Relaxed surfaces of LiTi4N5 (I4/m)

Miller indices refer to the conventional cell with roughly a = 6.7 Å, c = 4.2 Å. A slab's termination, or an adsorbate's site, needn't be the most stable one. Unless it was free, the lattice is the bulk crystal's, which may come from another functional.

A (310) slab (4 Li, 20 N and 16 Ti atoms), relaxed in RPBE:
40
Lattice="4.2269 0 0 2.1135 10.6166 0 0 0 21.163" pbc="T T F"
Li 2.113 4.245 7.312
N 2.113 10.613 7.269
N 2.113 2.025 7.387
N 4.227 4.266 7.406
N 2.113 6.475 7.402
N 4.227 8.51 7.399
Ti 4.227 2.16 7.504
Ti 4.227 6.237 7.466
Ti 2.113 8.51 7.549
Ti 2.113 0.011 7.556
N 4.227 6.363 9.435
N 2.113 0 9.497
Li 4.227 0.028 9.502
Ti 2.113 2.174 9.486
N 4.227 2.16 9.469
Ti 4.227 4.265 9.52
N 2.113 8.463 9.504
N 2.113 4.235 9.557
Ti 2.113 6.288 9.572
Ti 4.227 8.499 9.566
Ti 2.113 0.082 11.591
N 2.113 2.135 11.606
Ti 4.227 2.105 11.643
Ti 2.113 8.487 11.597
N 4.227 0.007 11.728
Ti 2.113 4.196 11.677
N 4.227 4.21 11.694
Li 4.227 6.342 11.661
N 2.113 6.37 11.666
N 4.227 8.524 11.659
Ti 2.113 6.359 13.607
Ti 4.227 8.477 13.614
Ti 4.227 0.133 13.697
Ti 4.227 4.21 13.659
N 4.227 2.104 13.757
N 2.113 4.345 13.776
N 2.113 8.476 13.764
N 4.227 10.512 13.761
Li 2.113 2.125 13.851
N 4.227 6.374 13.894

A (310) slab with O added as an adsorbate (8 Li, 40 N, 1 O and 32 Ti atoms), relaxed in RPBE with the first 40 atoms held:
81
Lattice="8.4539 0 0 2.1135 10.6166 0 0 0 21.163" pbc="T T F"
N 2.113 10.613 6.019
N 6.34 10.613 6.019
N 2.113 2.025 6.137
N 6.34 2.025 6.137
Li 2.113 4.245 6.062
Li 6.34 4.245 6.062
N 4.227 8.51 6.149
N 8.454 8.51 6.149
N 4.227 4.266 6.156
N 8.454 4.266 6.156
Ti 4.227 6.237 6.216
Ti 8.454 6.237 6.216
N 2.113 6.475 6.152
N 6.34 6.475 6.152
Ti 2.113 0.011 6.306
Ti 6.34 0.011 6.306
Ti 4.227 2.16 6.254
Ti 8.454 2.16 6.254
Ti 2.113 8.51 6.299
Ti 6.34 8.51 6.299
N 2.113 0 8.247
N 6.34 0 8.247
Ti 2.113 2.174 8.236
N 4.227 2.16 8.219
Ti 6.34 2.174 8.236
N 8.454 2.16 8.219
N 4.227 6.363 8.185
N 8.454 6.363 8.185
Li 4.227 0.028 8.252
Li 8.454 0.028 8.252
N 2.113 4.235 8.307
N 6.34 4.235 8.307
Ti 4.227 4.265 8.27
Ti 8.454 4.265 8.27
Ti 2.113 6.288 8.322
Ti 6.34 6.288 8.322
N 2.113 8.463 8.254
Ti 4.227 8.499 8.316
N 6.34 8.463 8.254
Ti 8.454 8.499 8.316
Ti 2.114 8.507 10.348
N 4.227 0.002 10.424
Ti 2.179 0.072 10.383
Ti 6.274 0.072 10.382
N 2.122 2.127 10.365
N 6.332 2.127 10.367
Ti 8.454 2.088 10.4
Ti 2.126 4.196 10.424
N 4.227 4.194 10.44
Ti 6.328 4.194 10.423
N 8.454 4.198 10.431
Li 4.233 6.346 10.42
Li 8.448 6.345 10.41
N 2.116 6.37 10.406
N 6.338 6.368 10.409
N 4.224 8.528 10.404
N 8.458 8.527 10.403
Ti 6.34 8.571 10.357
N 0 0.005 10.482
Ti 4.225 2.051 10.529
Ti 2.113 6.357 12.349
Ti 6.344 6.369 12.342
Ti 8.454 0.119 12.447
Ti 4.23 4.199 12.425
Ti 8.451 4.198 12.399
Ti 4.221 8.482 12.371
Ti 8.461 8.483 12.369
N 8.453 2.114 12.485
N 4.227 2.223 12.491
N 2.101 4.358 12.514
N 6.351 4.361 12.512
N 2.111 8.467 12.49
N 6.341 8.467 12.487
N 4.174 10.488 12.505
N 8.506 10.486 12.504
N 4.223 6.39 12.639
N 8.455 6.379 12.625
Li 2.102 2.143 12.661
Li 6.35 2.142 12.66
Ti 4.227 0.086 12.984
O 4.228 0.115 14.636

A (310) slab (8 Li, 40 N and 32 Ti atoms), relaxed in RPBE with the first 40 atoms held:
80
Lattice="8.4539 0 0 2.1135 10.6166 0 0 0 21.163" pbc="T T F"
N 2.113 10.613 6.019
N 6.34 10.613 6.019
N 2.113 2.025 6.137
N 6.34 2.025 6.137
Li 2.113 4.245 6.062
Li 6.34 4.245 6.062
N 4.227 8.51 6.149
N 8.454 8.51 6.149
N 4.227 4.266 6.156
N 8.454 4.266 6.156
Ti 4.227 6.237 6.216
Ti 8.454 6.237 6.216
N 2.113 6.475 6.152
N 6.34 6.475 6.152
Ti 2.113 0.011 6.306
Ti 6.34 0.011 6.306
Ti 4.227 2.16 6.254
Ti 8.454 2.16 6.254
Ti 2.113 8.51 6.299
Ti 6.34 8.51 6.299
N 2.113 0 8.247
N 6.34 0 8.247
Ti 2.113 2.174 8.236
N 4.227 2.16 8.219
Ti 6.34 2.174 8.236
N 8.454 2.16 8.219
N 4.227 6.363 8.185
N 8.454 6.363 8.185
Li 4.227 0.028 8.252
Li 8.454 0.028 8.252
N 2.113 4.235 8.307
N 6.34 4.235 8.307
Ti 4.227 4.265 8.27
Ti 8.454 4.265 8.27
Ti 2.113 6.288 8.322
Ti 6.34 6.288 8.322
N 2.113 8.463 8.254
Ti 4.227 8.499 8.316
N 6.34 8.463 8.254
Ti 8.454 8.499 8.316
Ti 2.114 0.082 10.342
Ti 6.34 0.082 10.342
N 2.113 2.138 10.359
Ti 4.227 2.103 10.392
N 6.341 2.138 10.359
Ti 8.454 2.103 10.391
Ti 2.114 4.199 10.43
N 4.226 4.211 10.443
Ti 6.34 4.199 10.43
N 8.453 4.21 10.443
Li 4.227 6.342 10.412
Li 8.453 6.342 10.412
N 2.113 6.37 10.417
N 6.341 6.37 10.417
Ti 2.113 8.491 10.351
N 4.227 8.524 10.409
Ti 6.341 8.492 10.351
N 8.454 8.524 10.409
N 4.227 0.007 10.477
N 8.454 0.007 10.476
Ti 4.227 0.136 12.448
Ti 8.454 0.135 12.447
Ti 4.227 4.209 12.41
Ti 8.454 4.206 12.41
Ti 2.112 6.358 12.357
Ti 6.341 6.358 12.357
Ti 4.227 8.477 12.366
Ti 8.454 8.478 12.366
N 4.227 2.105 12.509
N 8.454 2.106 12.509
N 2.113 4.347 12.529
N 6.34 4.347 12.529
N 2.114 8.477 12.512
N 6.341 8.477 12.512
N 4.227 10.514 12.513
N 8.454 10.514 12.513
Li 2.114 2.126 12.601
Li 6.34 2.126 12.601
N 4.227 6.377 12.644
N 8.454 6.378 12.644
